Relaxed structures from a DFT study of a Si dangling bond (backed by two Si and one O) near the interface of Al2O3 on Si(001)

They can include metastable forms and reference structures, such as a clean host or a free molecule. Learned potentials proposed many of the starting structures, and made any amorphous part.

A periodic cell (Al108H7O186Si208, charge -1), relaxed in HSE06:
509
Lattice="10.8885 10.8885 0 -10.8885 10.8885 0 0.0498 0.3116 31.9149" pbc="T T T"
O -6.854 7.097 0.132
O 4.052 7.103 0.117
O 1.442 15.126 0.083
Si 2.782 3.079 0.347
Si -2.498 2.581 0.533
Si 0.266 5.328 0.451
Si -5.784 5.924 0.536
Si -4.875 10.42 0.508
Si 6.022 10.434 0.497
Si 0.234 16.185 0.542
Si 5.114 5.922 0.558
Si -2.514 13.472 0.553
Si -0.146 0.479 0.679
Si -7.851 8.26 0.717
Si 3.054 8.257 0.713
Si -3.143 8.774 0.661
Si 7.756 8.784 0.664
Si -0.189 11.347 0.689
Si 2.556 14.075 0.722
Si -1.252 4.15 1.838
Si -4.077 6.977 1.836
Si 1.403 6.956 1.796
Si -4.02 12.234 1.837
Si 6.889 12.237 1.836
Si 1.381 17.857 1.811
Si 1.494 1.689 1.857
Si 4.031 4.319 1.911
Si 6.808 6.995 1.851
Si -1.39 9.714 1.896
Si 9.519 9.736 1.887
Si -1.33 15.064 1.885
Si -6.581 9.685 1.999
Si 4.321 9.683 1.996
Si 1.427 12.445 1.984
Si 4.109 15.235 1.988
Si -2.642 5.59 3.124
Si 5.531 13.734 3.148
Si -5.396 13.754 3.112
Si 0.047 8.316 3.163
Si 2.853 11.048 3.238
Si -8.057 11.105 3.174
Si -2.684 16.498 3.171
Si 0.041 19.222 3.175
Si 0.044 2.851 3.306
Si 2.718 5.649 3.296
Si 0.003 13.758 3.334
Si 2.711 16.558 3.313
Si -5.343 8.273 3.367
Si 5.546 8.28 3.382
Si -2.682 11.042 3.352
Si 8.219 11.04 3.353
Si -4 4.225 4.519
Si -1.319 6.962 4.547
Si -9.454 9.714 4.516
Si 1.43 9.674 4.545
Si -4.046 15.114 4.521
Si 1.387 4.257 4.635
Si -6.73 12.443 4.571
Si 4.168 12.437 4.595
Si 1.386 15.148 4.645
Si -1.322 17.862 4.56
Si -1.306 1.519 4.674
Si -6.775 6.969 4.671
Si 4.104 6.964 4.664
Si -4.004 9.65 4.699
Si 6.889 9.658 4.705
Si -1.325 12.401 4.689
Si -5.374 5.568 5.931
Si 5.496 5.571 5.941
Si 0.085 0.138 5.953
Si -2.681 2.904 5.974
Si 2.781 2.886 5.954
Si 0.031 5.623 5.967
Si -2.633 8.29 6
Si 2.758 8.345 5.982
Si -8.133 8.367 5.96
Si 0.081 11.019 5.956
Si -5.4 11.064 5.971
Si 5.499 11.061 5.99
Si -2.704 13.798 5.97
Si 2.78 13.774 5.961
Si 0.027 16.519 5.972
Si -2.634 19.185 6.011
Si 1.425 1.511 7.32
Si 4.14 4.235 7.315
Si -1.319 4.259 7.335
Si -4.029 6.931 7.323
Si 6.854 6.931 7.325
Si 1.405 6.975 7.335
Si -6.767 9.702 7.331
Si -1.271 9.673 7.33
Si 4.122 9.697 7.339
Si 9.621 9.681 7.331
Si -4.038 12.419 7.341
Si 1.423 12.395 7.321
Si 6.861 12.423 7.346
Si -1.328 15.147 7.329
Si 4.151 15.126 7.309
Si 1.409 17.878 7.324
Si 0.046 2.872 8.678
Si -2.67 5.601 8.709
Si 2.787 5.6 8.674
Si -5.393 8.318 8.671
Si 0.064 8.334 8.708
Si 5.495 8.316 8.678
Si -8.124 11.042 8.703
Si -2.645 11.044 8.675
Si 2.764 11.04 8.706
Si 8.249 11.046 8.68
Si -5.405 13.781 8.692
Si 0.041 13.761 8.672
Si 5.488 13.783 8.693
Si -2.673 16.491 8.709
Si 2.793 16.497 8.661
Si 0.066 19.226 8.706
Si 1.416 4.238 10.022
Si -1.312 6.991 10.046
Si -4.009 9.675 10.024
Si 6.882 9.676 10.026
Si -6.758 12.408 10.031
Si 4.132 12.409 10.03
Si 1.418 15.13 10.008
Si -1.311 17.88 10.042
Si -1.304 1.516 10.077
Si -4.031 4.239 10.059
Si 4.146 6.949 10.056
Si -6.74 6.953 10.052
Si -9.481 9.687 10.086
Si 1.406 9.685 10.086
Si -1.307 12.403 10.072
Si -4.032 15.125 10.058
Si -2.701 2.867 11.43
Si 2.755 2.857 11.384
Si -5.345 5.621 11.433
Si 0.057 5.62 11.361
Si -8.113 8.303 11.412
Si -2.667 8.33 11.433
Si 2.774 8.302 11.413
Si 8.223 8.329 11.433
Si -5.354 11.071 11.354
Si 5.534 11.072 11.355
Si 2.754 13.749 11.377
Si -2.701 13.754 11.429
Si -5.345 16.507 11.434
Si 0.06 16.508 11.355
Si 0.041 0.149 11.469
Si 0.038 11.037 11.466
Si -1.338 4.298 12.695
Si -6.692 9.694 12.665
Si 4.197 9.692 12.663
Si -6.717 15.075 12.689
Si 4.171 15.076 12.686
Si -1.334 15.186 12.692
Si 1.413 1.527 12.808
Si 1.392 6.94 12.773
Si -3.977 6.972 12.846
Si -1.357 9.693 12.843
Si 9.532 9.691 12.843
Si -4.049 12.381 12.824
Si 1.413 12.416 12.8
Si 6.839 12.382 12.825
Si 1.394 17.828 12.77
Si -3.975 17.858 12.844
Si 2.83 5.525 14.005
Si 2.871 10.999 14.05
Si 2.832 16.413 14.004
Si -0.045 2.948 14.053
Si -5.352 8.429 14.1
Si 5.536 8.424 14.098
Si -8.016 11 14.056
Si -0.041 13.836 14.05
Si -2.601 5.576 14.218
Si -0.001 8.283 14.155
Si -5.428 13.761 14.164
Si 5.459 13.762 14.163
Si -2.597 16.463 14.215
Si 0.001 19.169 14.154
Si -2.732 11.045 14.267
Si 8.156 11.044 14.266
Si -6.723 6.97 15.257
Si 4.164 6.968 15.259
Si 1.458 9.672 15.349
Si 1.445 4.195 15.355
Si -9.432 9.671 15.35
Si 1.45 15.08 15.354
Si -1.389 1.66 15.514
Si 4.106 12.372 15.55
Si -1.384 12.549 15.513
Si -4.034 15.086 15.524
Si 6.849 15.09 15.527
Si -6.783 12.377 15.556
Si -1.282 6.949 15.671
Si -4.113 9.697 15.708
Si 6.776 9.693 15.704
Si -1.278 17.836 15.671
Si -10.417 11.491 16.386
Si 0.474 11.49 16.389
Si 2.153 2.291 16.563
Si -5.178 5.908 16.642
Si 5.712 5.901 16.638
Si 2.684 8.135 16.612
Si 2.159 13.174 16.561
Si 2.684 19.022 16.611
Si 0.523 5.809 16.753
Si 0.526 16.693 16.752
Si -2.904 8.113 17.017
Si -2.921 13.616 17.048
Si 7.958 13.614 17.048
Si -2.905 18.998 17.015
O 1.574 7.022 17.13
Si -5.286 11.336 17.093
Si 5.598 11.325 17.088
O 1.576 17.907 17.132
O -4.029 6.926 17.273
O -4.025 17.808 17.259
O -3.913 12.277 17.508
O 6.965 12.275 17.505
H 0.156 0.306 17.813
H 4.949 5.339 17.768
O -7.299 8.706 17.803
O 3.587 8.708 17.806
H 0.161 11.191 17.815
H 4.938 16.238 17.768
O 2.152 2.362 18.222
O 0.437 5.053 18.202
O 2.174 13.242 18.223
O 0.444 15.933 18.2
O -2.356 8.761 18.381
O 8.518 8.755 18.386
O -2.601 3.339 18.478
O -2.588 14.233 18.476
O -5.693 11.282 18.724
O 5.195 11.264 18.722
Al 1.022 3.628 19.26
O -9.419 10.033 19.289
O 1.474 10.029 19.296
Al -9.297 11.742 19.285
Al 1.607 11.736 19.288
Al 1.052 14.51 19.252
Al -3.863 11.775 19.418
Al 7.014 11.767 19.413
Al 3.728 8.247 19.462
Al -7.171 8.259 19.462
O 2.456 4.654 19.647
O -5.477 7.591 19.643
O 5.426 7.592 19.621
O -2.107 11.489 19.614
O 8.768 11.482 19.603
O 2.485 15.547 19.621
O 0.322 2.044 19.688
O 0.34 12.931 19.685
Al 1.141 6.041 19.776
O -5.54 15.592 19.843
O 5.394 15.585 19.836
Al 1.144 16.927 19.762
O -2.977 5.592 19.878
Al -2.243 9.617 19.934
Al 8.629 9.619 19.934
O -2.993 16.482 19.878
O 2.236 7.466 20.002
O 2.228 18.358 19.995
Al -4.636 6.136 20.08
O -0.206 7.204 20.112
Al -4.658 17.014 20.08
O -0.216 18.081 20.099
Al -3.249 3.758 20.16
Al -3.231 14.647 20.161
O -3.979 10.149 20.291
O 6.894 10.149 20.309
O -4.306 13.19 20.314
O 6.573 13.177 20.317
Al 0.849 8.776 20.373
Al -6.46 11.12 20.41
Al 4.44 11.088 20.416
Al 0.836 19.663 20.356
O 2.896 11.935 20.503
O -8.008 11.955 20.497
Al -1.075 1.58 20.637
Al 3.864 4.417 20.624
O 0.206 4.683 20.562
Al -1.052 12.469 20.64
Al 3.894 15.302 20.597
O 0.249 15.556 20.564
Al -1.763 6.596 20.726
O -6.612 9.421 20.672
O 4.28 9.394 20.689
Al -1.782 17.501 20.719
O -0.729 9.616 20.822
O -0.741 20.496 20.808
Al -4.88 8.73 20.96
Al 6.018 8.7 20.977
O -2.81 8.085 21.084
O -2.83 18.977 21.092
O -1.833 3.103 21.173
O -1.81 14.002 21.171
O 4.128 13.904 21.643
O -6.773 13.903 21.661
O -4.766 6.576 21.82
O 6.096 6.597 21.816
O -5.644 11.615 21.907
O 5.231 11.605 21.921
O -0.305 0.905 22.046
O 3.392 5.485 22.049
O -0.269 11.798 22.048
O 3.412 16.368 22.024
O 1.367 9.191 22.134
Al -8.13 12.804 22.056
Al 2.795 12.786 22.059
Al -5.042 13.389 22.087
Al 5.849 13.372 22.076
O -3.952 14.935 22.058
O 6.927 14.924 22.074
Al -0.445 15.3 22.149
O 1.352 20.068 22.111
Al -0.429 4.407 22.171
O -1.801 16.56 22.243
O -1.805 5.66 22.255
O 1.493 3.144 22.363
O 1.519 14.003 22.367
Al -0.26 10.015 22.535
Al -0.273 20.899 22.522
O -4.683 9.131 22.72
O 6.204 9.122 22.743
Al 4.646 6.447 22.788
Al 4.664 17.333 22.772
Al -2.684 8.422 22.888
Al 8.185 8.42 22.904
Al -4.22 10.922 22.904
Al 6.66 10.914 22.915
O -3.514 12.545 22.903
O 7.359 12.542 22.92
Al -2.568 3.106 22.984
Al 2.173 4.628 23.037
Al -2.563 13.999 22.982
Al 2.174 15.517 22.987
Al -3.661 5.557 23.119
O 0.718 5.594 23.079
Al -3.683 16.444 23.126
O 0.72 16.476 23.051
O -6.91 7.947 23.237
O -0.896 8.283 23.197
O -2.543 10.195 23.246
O 8.34 10.196 23.241
O -0.912 19.167 23.183
O 3.972 7.948 23.277
O -8.783 11.766 23.296
O 2.158 11.779 23.337
Al 2.419 8.752 23.433
O -0.817 14.034 23.449
Al 2.415 19.621 23.395
Al 0.391 1.755 23.537
O -0.828 3.137 23.457
Al 0.416 12.662 23.529
Al 0.001 17.855 23.943
Al 0.011 6.974 23.981
O -3.245 7.142 23.968
O -5.551 13.641 23.991
O 5.289 13.6 23.979
O -5.405 16.434 24.008
O 5.484 16.436 24.012
O -3.254 18.02 23.982
O -0.172 21.687 24.243
O -2.925 4.339 24.333
Al -5.925 9.179 24.258
Al 4.969 9.164 24.29
O -0.169 10.82 24.254
O -2.928 15.224 24.317
O 2.984 15.003 24.443
O 2.998 4.071 24.458
O -5.148 10.818 24.484
O 5.739 10.808 24.508
O 1.462 7.833 24.606
O 1.458 18.7 24.566
O -7.699 9.743 24.671
O 3.212 9.77 24.698
Al 4.747 15.07 24.719
Al -1.784 10.478 24.843
Al 9.104 10.468 24.836
Al -6.142 15.089 24.773
Al -8.74 11.305 25.06
Al 2.16 11.31 25.093
Al -5.798 12.308 25.078
Al 5.088 12.292 25.101
O 1.025 2.008 25.309
O 1.048 12.917 25.31
O -0.637 6.147 25.387
O -0.634 17.013 25.354
Al -2.022 5.078 25.621
O -5.21 8.287 25.63
O -7.439 12.403 25.574
Al -2.029 15.944 25.608
Al -3.517 7.685 25.653
Al 7.364 7.668 25.681
O 5.661 8.256 25.668
O -2.355 9.043 25.703
O 8.518 9.037 25.686
O 3.456 12.443 25.697
Al 2.303 3.11 25.899
Al 2.328 14.016 25.859
O -2.373 11.486 26.192
O 8.527 11.481 26.178
Al 1.978 19.303 26.194
Al 1.964 8.38 26.254
O -9.445 10.19 26.43
O 1.443 10.19 26.445
O 1.797 4.89 26.512
O -3.186 6.106 26.454
O 4.492 15.214 26.492
O -6.382 15.289 26.54
O -3.171 16.974 26.467
O -5.04 12.898 26.579
O 5.876 12.889 26.578
O 1.851 15.76 26.594
O -1.024 15.099 26.819
O 3.452 18.312 26.754
O -1.028 4.27 26.882
O 3.412 7.369 26.851
Al 0.275 16.609 26.913
Al 0.292 5.698 26.968
Al 3.4 16.581 27.069
Al 3.275 5.604 27.179
O 0.739 7.503 27.213
Al -3.563 12.255 27.2
Al 7.36 12.25 27.196
O 0.778 18.38 27.164
Al -5.721 8.124 27.413
Al 5.125 8.059 27.442
Al 8.222 9.745 27.352
Al -2.686 9.76 27.36
O -3.689 8.297 27.648
O -8.021 13.679 27.616
O 7.252 8.275 27.661
Al 0.405 10.849 27.743
Al -10.459 10.865 27.743
Al 4.726 13.735 27.688
Al -6.177 13.757 27.709
O 2.751 13.751 27.727
O -0.949 20.613 27.917
Al -1.209 2.992 28.025
O -0.97 9.729 27.955
Al -1.226 13.861 28.01
Al -3.322 6.604 28.173
O -3.851 10.88 28.231
O 7.056 10.877 28.228
O -2.932 13.527 28.192
O 7.964 13.539 28.182
Al -3.283 17.475 28.195
O -0.326 1.498 28.348
O -5.262 6.543 28.263
O 5.66 6.549 28.335
O -0.269 12.404 28.334
O -6.218 9.426 28.387
O 4.683 9.409 28.388
Al -0.291 8.135 28.508
Al -0.249 19.03 28.461
O -1.55 6.953 28.604
O -1.461 17.797 28.572
O 0.505 16.113 28.679
O 0.5 5.363 28.811
O 4.432 12.224 28.79
Al 1.9 15.075 28.813
O 3.314 16.151 28.842
O 1.791 10.939 28.938
O -9.076 11.024 28.923
O -6.433 12.255 28.861
Al -8.173 12.539 28.938
O 3.261 5.268 29.002
Al 2.706 12.421 28.954
O -5.28 14.681 28.974
O 5.591 14.653 28.966
Al 5.459 10.731 29.127
Al -5.458 10.756 29.142
O -2.975 5.225 29.287
O -2.905 16.099 29.294
Al 4.993 16.279 29.42
Al 4.993 5.39 29.47
Al -3.609 14.527 29.541
Al 7.274 14.516 29.533
Al -1.158 5.461 29.636
Al -1.071 16.302 29.626
O -0.985 3.542 29.7
Al 1.765 4.552 29.729
O -0.972 14.396 29.689
O 1.587 2.742 29.847
O 0.619 19.533 29.806
O 0.545 8.601 29.892
O 1.655 13.591 29.875
Al -0.052 2.052 30.149
Al -0.021 12.966 30.173
Al -9.439 9.989 30.343
Al 1.399 9.947 30.382
O 5.719 10.904 30.845
O -5.149 10.856 30.855
O -10.477 11.325 31.031
O 0.411 11.335 31.047
O 5.505 16.446 31.038
O -5.313 16.469 31.065
O -0.701 6.061 31.204
H -2.661 8.714 31.197
H 8.224 8.71 31.199
O -3.337 14.053 31.162
O 7.536 14.057 31.159
O -0.58 16.9 31.176
O -8.268 9.61 31.503
O 2.618 9.609 31.502
O 1.566 4.729 31.578
H 3.399 13.751 31.552
O -1.104 1.975 31.862
O -1.09 12.887 31.899
